Relaxed crystal structures

LaNb4O6 (P4/mmm), relaxed in r2SCAN:
{"group": "P4/mmm", "cell": {"a": 4.191, "c": 7.961}, "sites": [["La", "1a", 0, 0, 0], ["Nb", "2e", 0, 0.5, 0.5], ["Nb", "2h", 0.5, 0.5, 0.2558], ["O", "1b", 0, 0, 0.5], ["O", "1c", 0.5, 0.5, 0], ["O", "4i", 0, 0.5, 0.2278]]}

La5Nb2O12 (C2/m), relaxed in r2SCAN:
{"group": "C2/m", "cell": {"a": 12.962, "b": 6.118, "c": 7.857, "beta": 107.49}, "sites": [["La", "2a", 0, 0, 0], ["La", "4i", 0.3078, 0, 0.1408], ["La", "4i", 0.3085, 0, 0.6691], ["Nb", "4h", 0, 0.2334, 0.5], ["O", "4i", 0.0016, 0, 0.6853], ["O", "4i", 0.4989, 0, 0.6723], ["O", "8j", 0.1561, 0.2496, 0.0789], ["O", "8j", 0.1577, 0.261, 0.5776]]}

LaNb2O6 (C2/m), relaxed in r2SCAN:
{"group": "C2/m", "cell": {"a": 9.614, "b": 4.064, "c": 7.246, "beta": 115.12}, "sites": [["La", "2a", 0, 0, 0], ["Nb", "4i", 0.1837, 0, 0.5978], ["O", "4i", 0.0121, 0, 0.679], ["O", "4i", 0.3042, 0, 0.4044], ["O", "4i", 0.3432, 0, 0.8624]]}

La6NbO12 (R-3), relaxed in r2SCAN:
{"group": "R-3", "cell": {"a": 10.327, "c": 9.919}, "sites": [["La", "18f", 0.0528, 0.2604, 0.6535], ["Nb", "3a", 0, 0, 0], ["O", "18f", 0.0392, 0.2276, 0.4041], ["O", "18f", 0.0409, 0.184, 0.8937]]}

La6WO12 (R-3), no spin, relaxed in r2SCAN:
{"group": "R-3", "cell": {"a": 10.306, "c": 9.936}, "sites": [["La", "18f", 0.0477, 0.2561, 0.6487], ["W", "3a", 0, 0, 0], ["O", "18f", 0.0372, 0.2276, 0.4045], ["O", "18f", 0.0399, 0.175, 0.8937]]}

LaNb2O6 (P-1), relaxed in r2SCAN:
{"group": "P-1", "cell": {"a": 5.393, "b": 6.992, "c": 7.674, "alpha": 93.25, "beta": 106.34, "gamma": 109.44}, "sites": [["La", "2i", 0.2299, 0.4678, 0.2392], ["Nb", "2i", 0.1151, 0.1106, 0.837], ["Nb", "2i", 0.4455, 0.9086, 0.6451], ["O", "2i", 0.124, 0.8318, 0.7468], ["O", "2i", 0.118, 0.377, 0.9075], ["O", "2i", 0.1744, 0.9124, 0.3966], ["O", "2i", 0.2494, 0.0955, 0.1074], ["O", "2i", 0.4148, 0.6446, 0.5651], ["O", "2i", 0.4473, 0.1943, 0.7743]]}
